Relaxed structures from a DFT study of interstitial H near the interface of HfO2/SiO2 on Si(001)

They can include metastable forms and reference structures, such as a clean host or a free molecule. Learned potentials proposed many of the starting structures, and made any amorphous part.

A periodic cell (H9Hf66O260Si244, charge -1), relaxed in HSE06:
579
Lattice="10.8885 10.8885 0 -10.8885 10.8885 0 1.0762 -0.3654 37.9438" pbc="T T T"
O -8.03 13.608 0.141
O 2.858 13.613 0.142
O -2.564 8.109 0.197
O -2.559 18.996 0.197
Si -1.423 9.263 0.268
Si -6.855 14.734 0.293
Si 4.034 14.738 0.289
Si -1.419 20.152 0.266
Si 1.6 1.724 0.422
Si 2.009 7.052 0.378
Si -6.777 9.382 0.424
Si 4.108 9.386 0.429
Si 1.601 12.616 0.424
Si 2.014 17.94 0.373
Si -3.684 6.973 0.498
Si -3.68 17.862 0.501
Si -1.709 3.57 0.618
Si -3.381 12.684 0.585
Si 7.51 12.683 0.581
Si -1.71 14.46 0.622
Si 0.247 8.148 1.548
Si 0.253 19.034 1.542
Si -8.055 10.934 1.616
Si 2.831 10.94 1.623
Si 3.027 5.458 1.718
Si -5.249 8.193 1.75
Si 5.639 8.194 1.747
Si -2.404 10.902 1.718
Si 8.484 10.901 1.714
Si -5.215 13.667 1.666
Si 5.674 13.671 1.658
Si 3.027 16.346 1.719
Si -2.579 5.384 1.796
Si -2.575 16.273 1.804
Si 0.106 2.761 1.853
Si 0.104 13.649 1.857
Si -1.104 6.791 2.989
Si -9.357 9.532 2.996
Si 1.531 9.533 3.002
Si 7.041 9.568 3.046
Si -6.618 12.259 2.973
Si 4.274 12.271 2.973
Si -1.093 17.684 2.989
Si 1.564 4.152 3.067
Si -6.544 6.798 3.125
Si 4.347 6.797 3.123
Si -3.852 9.569 3.051
Si 1.561 15.045 3.07
Si -1.1 1.289 3.188
Si -3.961 4.107 3.156
Si -1.106 12.182 3.195
Si -3.97 15.005 3.161
Si -2.536 2.707 4.432
Si 0.211 5.488 4.427
Si -7.974 8.189 4.383
Si -2.477 8.164 4.369
Si 2.917 8.189 4.385
Si -5.256 10.918 4.383
Si 5.633 10.922 4.37
Si -7.949 13.622 4.37
Si -2.544 13.601 4.436
Si 2.929 13.625 4.376
Si 0.211 16.375 4.438
Si -2.478 19.043 4.362
Si -5.243 5.466 4.534
Si 5.638 5.473 4.545
Si -10.629 10.834 4.493
Si 0.257 10.837 4.495
Si 4.284 9.568 5.747
Si -1.15 4.089 5.765
Si 4.245 4.086 5.799
Si -3.827 6.833 5.799
Si 1.549 6.849 5.768
Si 7.052 6.843 5.801
Si -6.601 9.544 5.756
Si -1.15 9.498 5.796
Si 6.986 12.25 5.772
Si -9.277 12.26 5.776
Si -3.913 12.258 5.783
Si 1.605 12.26 5.788
Si -1.162 14.986 5.775
Si 4.254 14.967 5.798
Si 1.568 17.732 5.775
Si -1.151 20.382 5.782
Si 0.217 2.723 7.125
Si 2.86 5.449 7.1
Si -5.223 8.191 7.13
Si 5.687 8.248 7.1
Si -2.524 10.891 7.106
Si 8.373 10.887 7.105
Si -5.256 13.63 7.137
Si 0.208 13.616 7.124
Si 5.64 13.613 7.133
Si 2.91 16.358 7.128
Si -2.49 5.447 7.157
Si 0.213 8.169 7.164
Si -7.935 10.908 7.154
Si 2.943 10.902 7.159
Si -2.509 16.342 7.161
Si 0.205 19.047 7.158
H 5.498 5.624 7.319
Si 4.508 6.603 8.281
Si -1.167 1.36 8.461
Si -3.884 4.079 8.486
Si 1.548 4.111 8.485
Si -6.592 6.808 8.479
Si -1.135 6.805 8.527
Si -9.316 9.529 8.487
Si -3.856 9.548 8.493
Si 1.612 9.491 8.513
Si 7.033 9.566 8.493
Si -1.16 12.238 8.473
Si -6.569 12.268 8.514
Si 4.317 12.26 8.514
Si -3.9 14.981 8.495
Si 1.56 15 8.48
Si -1.146 17.692 8.525
Si 3.055 8.075 9.746
Si 2.96 2.79 9.828
Si -5.238 5.444 9.848
Si -7.935 8.18 9.847
Si 0.191 10.847 9.804
Si 11.06 10.867 9.819
Si -2.537 13.59 9.829
Si 8.353 13.593 9.843
Si 2.954 13.667 9.824
Si 0.219 5.448 9.885
Si 5.676 5.413 9.921
Si -2.515 8.176 9.866
Si 8.36 8.173 9.866
Si -5.19 10.913 9.86
Si 5.69 10.907 9.868
Si 0.209 16.328 9.874
Si 1.568 1.38 11.058
Si 1.568 12.254 11.057
Si -1.199 4.086 11.181
Si -3.897 6.816 11.203
Si 1.624 6.841 11.172
Si 6.998 6.816 11.235
Si -6.529 9.533 11.185
Si -1.168 9.534 11.25
Si 4.338 9.496 11.151
Si 9.704 9.534 11.249
Si -1.2 14.963 11.179
Si 1.587 17.706 11.204
Si 4.316 4.094 11.293
Si -3.85 12.245 11.274
Si 7.027 12.245 11.274
Si 4.317 14.99 11.255
Si 0.177 2.654 12.417
Si -7.916 10.973 12.389
Si 2.981 10.954 12.372
Si 0.181 13.536 12.412
Si 0.239 8.16 12.549
Si -2.548 5.462 12.557
Si 2.957 5.522 12.594
Si -5.204 8.178 12.618
Si 5.68 8.191 12.619
Si 5.678 13.616 12.643
Si -2.531 16.35 12.566
Si 2.968 16.401 12.59
Si 0.222 19.061 12.564
Si -2.55 10.843 12.68
Si 8.332 10.848 12.684
Si -5.204 13.604 12.655
Si 1.53 4.044 13.694
Si -9.217 9.603 13.728
Si 1.675 9.599 13.723
Si 1.536 14.924 13.688
Si -1.151 6.817 13.906
Si -6.603 12.193 13.923
Si -1.096 12.208 13.908
Si 4.279 12.194 13.903
Si 9.79 12.21 13.908
Si -1.144 17.701 13.924
Si -6.634 6.918 14.033
Si 4.257 6.922 14.033
Si -3.867 15.01 14.008
Si 7.013 15.011 14.004
Si -3.879 9.475 14.135
Si 7.005 9.481 14.139
Si 2.622 2.517 15.048
Si 0.04 5.176 15.047
Si 2.627 13.4 15.045
Si 0.566 0.186 15.144
Si 0.57 11.07 15.139
Si 0.057 16.061 15.053
Si -2.164 2.968 15.164
Si -7.607 8.773 15.202
Si 3.286 8.778 15.201
Si -5.787 10.392 15.219
Si 5.101 10.405 15.216
Si -2.155 13.857 15.166
Si -5.028 5.766 15.295
Si 5.861 5.768 15.294
Si -2.643 7.839 15.444
Si 8.244 7.845 15.449
O 1.565 1.395 15.592
O 1.569 12.28 15.589
O -1.055 4.084 15.657
O -1.038 14.967 15.657
O -3.822 6.761 15.759
O 7.069 6.763 15.759
H 0.82 5.8 16.138
H 0.847 16.672 16.145
O 3.046 3.328 16.393
O 3.047 14.213 16.392
O 0.325 10.253 16.546
O -2.714 13.09 16.5
O 8.166 13.09 16.498
O 0.323 21.142 16.549
H -5.509 10.81 16.623
H 5.372 10.84 16.617
O 5.133 5.396 16.706
O 2.505 8.662 16.676
O 5.13 16.285 16.707
O 2.5 19.546 16.676
O -1.974 8.098 16.937
O -1.976 18.99 16.942
Si 1.296 9.37 17.514
Si 1.295 20.258 17.516
Si 2.585 3.393 17.937
Si 2.584 14.278 17.935
O -4.419 14.427 17.909
O 6.469 14.429 17.912
O -0.849 5.93 17.992
Si -3.025 13.612 17.994
Si 7.862 13.611 17.993
O -0.845 16.82 17.988
O 1.067 3.996 18.073
Si 5.314 4.646 18.11
O 1.067 14.881 18.074
Si 5.312 15.535 18.112
Si -1.092 7.521 18.177
O 0.345 8.259 18.206
Si -1.093 18.409 18.179
O 0.344 19.15 18.211
O -1.669 3.49 18.481
O -1.67 14.382 18.483
O 3.823 4.217 18.615
Si -0.39 4.507 18.632
O -8.226 12.803 18.562
O 2.663 12.801 18.561
O 3.822 15.103 18.615
Si -0.389 15.397 18.631
O -8.918 10.271 18.682
O 1.967 10.269 18.684
O -3.409 12.393 18.958
O 7.478 12.392 18.958
O -4.954 5.571 19.29
O 5.939 5.57 19.289
Si -8.828 11.66 19.508
Si 2.06 11.658 19.508
O -1.861 7.766 19.618
O -1.861 18.651 19.62
O 0.556 1.272 19.884
O 0.556 12.162 19.884
O -4.226 10.089 19.974
O 6.663 10.088 19.974
O -0.181 4.739 20.208
Si -3.356 11.446 20.248
Si 7.532 11.446 20.248
O -0.181 15.631 20.208
O -1.766 11.15 20.46
O 9.122 11.15 20.459
Si -4.518 5.196 20.803
Si -4.517 16.084 20.803
O -7.964 11.497 20.859
O 2.924 11.497 20.859
Si -0.5 1.04 21.054
O -3.077 4.546 21.095
Si -0.5 11.929 21.054
O -3.076 15.435 21.097
Si -1.692 7.998 21.214
Si -1.692 18.885 21.216
Hf -4.896 8.807 21.291
Hf 5.993 8.807 21.292
O -5.622 15.063 21.441
O 5.266 15.063 21.441
O -4.526 6.669 21.502
O 6.363 6.669 21.503
O -0.539 8.957 21.623
O -3.825 12.112 21.634
O 7.064 12.112 21.634
O -0.539 19.846 21.623
O 3.241 5.78 21.674
O 3.241 16.669 21.674
Hf -1.181 4.476 21.818
Hf -1.179 15.365 21.818
O -0.858 2.424 21.897
O -6.741 8.248 21.885
O 4.148 8.248 21.886
O -0.858 13.313 21.897
O -3.043 8.564 22.03
O 7.846 8.563 22.031
O -1.577 6.585 22.062
O -1.576 17.473 22.066
O 2.84 3.171 22.176
Si 3.877 4.39 22.198
O 1.553 7.725 22.155
O 2.839 14.059 22.177
Si 3.877 15.278 22.198
O 1.553 18.613 22.155
O 0.159 0.294 22.335
O 0.158 11.182 22.335
Si 3.012 7.209 22.376
Si 3.012 18.098 22.375
O -5.473 10.269 22.576
O 5.417 10.269 22.576
Hf -7.762 11.945 22.769
Hf 3.126 11.945 22.769
O 0.38 4.819 23.15
Hf 0.695 9.254 23.132
Hf 0.695 20.143 23.132
O 0.38 15.708 23.15
Hf -3.317 6.646 23.319
O -8.296 9.98 23.282
O 2.593 9.98 23.282
Hf -3.317 17.534 23.32
Hf -4.316 11.753 23.521
Hf 6.572 11.752 23.521
O -6.007 12.838 23.571
O 4.882 12.837 23.571
O 1.58 1.838 23.724
O 1.579 12.727 23.725
O -4.426 5.024 23.829
O -4.426 15.912 23.83
Hf -0.457 1.562 23.948
O 3.833 4.62 23.853
O -2.042 4.882 23.946
Hf -0.457 12.45 23.949
O 3.833 15.509 23.853
O -2.041 15.77 23.947
O 3.344 7.23 24.048
O -5.013 7.622 24.046
O 5.875 7.622 24.047
O -2.488 12.888 24.003
O 8.4 12.889 24.003
O 3.344 18.119 24.047
Hf -6.448 9.211 24.126
Hf 4.441 9.211 24.126
Hf 1.836 3.848 24.178
Hf 1.836 14.736 24.179
Hf -0.472 6.05 24.728
O 0.567 7.847 24.663
O -0.254 10.631 24.735
O 10.634 10.631 24.735
Hf -0.472 16.939 24.728
O 0.567 18.735 24.663
O -2.17 7.454 24.78
O -2.17 18.342 24.781
O -4.673 10.171 24.894
O 6.215 10.171 24.894
Hf 5.037 5.935 24.994
Hf -3.395 14.512 25.017
Hf 7.493 14.513 25.016
Hf 5.037 16.824 24.993
O -7.181 11.235 25.072
O 3.707 11.235 25.073
O 0.109 3.079 25.261
O 0.109 13.968 25.262
O 1.368 5.502 25.455
O -4.322 12.583 25.525
O 6.567 12.583 25.524
O 1.368 16.39 25.455
Hf -6.359 13.092 25.706
Hf 4.53 13.091 25.706
O 2.707 3.023 25.894
O 2.707 13.912 25.894
O -5.311 14.912 25.935
O 5.578 14.912 25.934
Hf 2.151 7.332 26.012
O -7.185 8.79 26.026
O 3.703 8.79 26.026
Hf 2.151 18.221 26.012
O -4.198 6.285 26.333
O 6.691 6.285 26.334
O 3.747 6.041 26.51
O -2.284 9.782 26.52
O 8.605 9.782 26.52
O 3.747 16.93 26.509
O -1.108 6.013 26.605
O -1.108 16.901 26.605
Hf -2.592 7.595 26.781
Hf 8.296 7.594 26.781
Hf -0.365 10.443 26.791
Hf 10.524 10.443 26.79
Hf -4.066 10.661 26.754
Hf 6.823 10.661 26.754
O 1.454 0.788 26.86
O -2.909 3.769 26.912
O 1.277 9.136 26.874
Hf -7.872 10.485 26.914
Hf 3.017 10.485 26.914
O 1.454 11.676 26.86
O -2.909 14.658 26.913
O 1.277 20.025 26.874
O -0.963 1.471 27.047
O -0.963 12.359 27.048
Hf 0.933 2.725 27.163
Hf 0.932 13.613 27.163
O -6.201 11.804 27.349
O 4.688 11.804 27.349
O -4.389 8.843 27.564
O 6.5 8.843 27.564
Hf -4.383 4.933 27.9
Hf -4.383 15.821 27.901
O -0.918 7.948 28.019
O -0.918 18.836 28.02
O 1.938 6.916 28.067
O 1.938 17.805 28.067
O -0.508 3.929 28.202
O -3.633 12.044 28.182
O 7.256 12.044 28.181
O -0.508 14.817 28.202
O 2.236 3.8 28.321
O 2.236 14.688 28.321
Hf -2.021 13.401 28.384
Hf 8.868 13.402 28.383
Hf 3.375 5.483 28.496
O -2.868 6.189 28.547
O -5.984 14.587 28.475
O 4.904 14.587 28.474
Hf 3.375 16.371 28.495
O -2.868 17.077 28.547
Hf -0.936 5.873 28.747
Hf -0.936 16.761 28.747
O -5.676 6.415 28.847
O 5.213 6.415 28.848
O -8.119 9.731 28.877
O 2.77 9.731 28.877
O -0.27 10.341 28.87
O 10.618 10.341 28.869
Hf 0.828 8.524 28.978
Hf 0.828 19.413 28.977
Hf -5.298 12.784 29.206
Hf 5.59 12.784 29.205
O 0.917 1.883 29.36
Hf -5.125 8.353 29.394
Hf 5.763 8.353 29.394
O 0.917 12.771 29.36
O -3.594 14.369 29.412
O 7.294 14.369 29.411
O -5.488 10.505 29.653
O 5.4 10.505 29.653
O -7.165 12.413 29.898
O 3.723 12.412 29.898
O 0.173 6.949 30.109
O 0.174 17.837 30.108
Hf 2.351 2.987 30.206
Hf 2.351 13.875 30.205
O -1.625 12.771 30.268
O 9.264 12.771 30.267
O 2.889 5.119 30.378
O -3.515 8.233 30.378
O 7.372 8.231 30.378
O 2.889 16.007 30.376
Hf -7.284 10.384 30.528
Hf 3.604 10.384 30.529
Hf 0 11.386 30.585
Hf 10.889 11.386 30.584
O -1.347 4.657 30.761
O -1.347 15.545 30.762
O -6.476 8.502 30.899
O 4.413 8.502 30.899
O 0.899 9.37 30.883
O 0.899 20.258 30.883
O -5.037 13.393 31.246
O 5.851 13.393 31.245
Hf -2.963 14.142 31.405
Hf 7.925 14.142 31.403
O 1.938 0.858 31.604
O 1.938 11.747 31.605
O 1.062 3.697 31.669
O 1.062 14.586 31.668
Si -3.174 8.419 31.944
Si 7.714 8.419 31.944
Si -0.306 4.505 31.977
Si -0.306 15.393 31.977
O 3.511 3.4 32.062
O -3.818 4.933 32.091
Hf 0.273 7.876 32.146
O 3.51 14.289 32.06
O -3.817 15.821 32.094
Hf 0.274 18.764 32.145
O -1.715 7.855 32.19
O -1.715 18.744 32.19
O 2.402 7.225 32.259
O -3.419 9.962 32.329
O 7.469 9.962 32.327
O -1.01 10.997 32.278
O 9.878 10.997 32.277
O 2.402 18.113 32.258
Hf 2.518 5.199 32.465
Si -6.063 13.494 32.516
Si 4.826 13.494 32.514
Hf 2.518 16.088 32.463
O 0.356 5.824 32.615
O -3.072 12.605 32.631
O 7.816 12.606 32.63
O 0.356 16.712 32.614
O -7.684 9.85 32.699
O 3.205 9.851 32.699
O -4.377 7.6 32.76
O 6.512 7.6 32.761
Si -2.476 11.148 32.933
Si 8.412 11.148 32.932
O -6.646 12.014 32.871
O 4.243 12.014 32.87
O 4.734 16.855 32.949
O 4.735 5.967 32.952
Hf -6.831 7.966 32.966
Hf 4.058 7.966 32.967
Si -8.154 11.372 32.995
Si 2.734 11.372 32.996
O -1.11 3.602 33.09
Si -4.506 5.951 33.102
Si 6.383 5.951 33.105
O -1.109 14.49 33.09
O 0.289 8.722 33.934
O -5.462 14.196 33.855
O 5.426 14.198 33.853
O 0.291 19.609 33.933
O 1.914 0.789 34.312
O 1.915 11.677 34.313
O 2.445 5.225 34.421
O 2.445 16.111 34.419
O -3.7 5.849 34.513
O -3.7 16.739 34.516
O -2.622 10.968 34.553
O 8.265 10.968 34.552
Si -0.9 3.443 34.751
O 3.417 7.637 34.817
Si -0.9 14.331 34.752
O 3.418 18.522 34.816
O 0.623 2.886 35.093
O 0.623 13.774 35.093
O -1.629 7.463 35.246
O -1.628 18.351 35.247
O 3.484 2.527 35.332
O -1.261 4.913 35.3
O -2.094 13.398 35.263
O 3.484 13.416 35.331
O 8.794 13.398 35.262
O -1.26 15.801 35.299
Si 2.447 6.474 35.445
Si -0.139 8.143 35.37
Si -5.78 13.677 35.386
Si 5.108 13.679 35.384
Si 2.447 17.359 35.444
Si -0.137 19.03 35.37
Si 1.954 1.95 35.457
Si -2.408 6.065 35.487
O -4.686 12.459 35.517
O 6.202 12.461 35.516
Si 1.955 12.838 35.458
Si -2.406 16.953 35.489
Si -3.074 12.137 35.573
Si 7.813 12.138 35.57
O 0.938 6.994 35.72
O 0.94 17.881 35.72
O -0.087 9.218 36.613
O -5.456 14.678 36.628
O 5.431 14.681 36.625
O -0.084 20.106 36.611
O 1.871 1.251 36.911
O 2.867 5.911 36.906
O 1.872 12.141 36.912
O 2.868 16.794 36.904
O -3.035 6.007 36.979
O -3.029 16.893 36.982
O -2.738 11.686 37.072
O 8.148 11.685 37.069
H -0.163 3.626 37.227
H -5.051 9.59 37.158
H 5.823 9.595 37.157
H -0.161 14.508 37.229
O -6.775 7.881 37.884
O 4.1 7.892 37.895
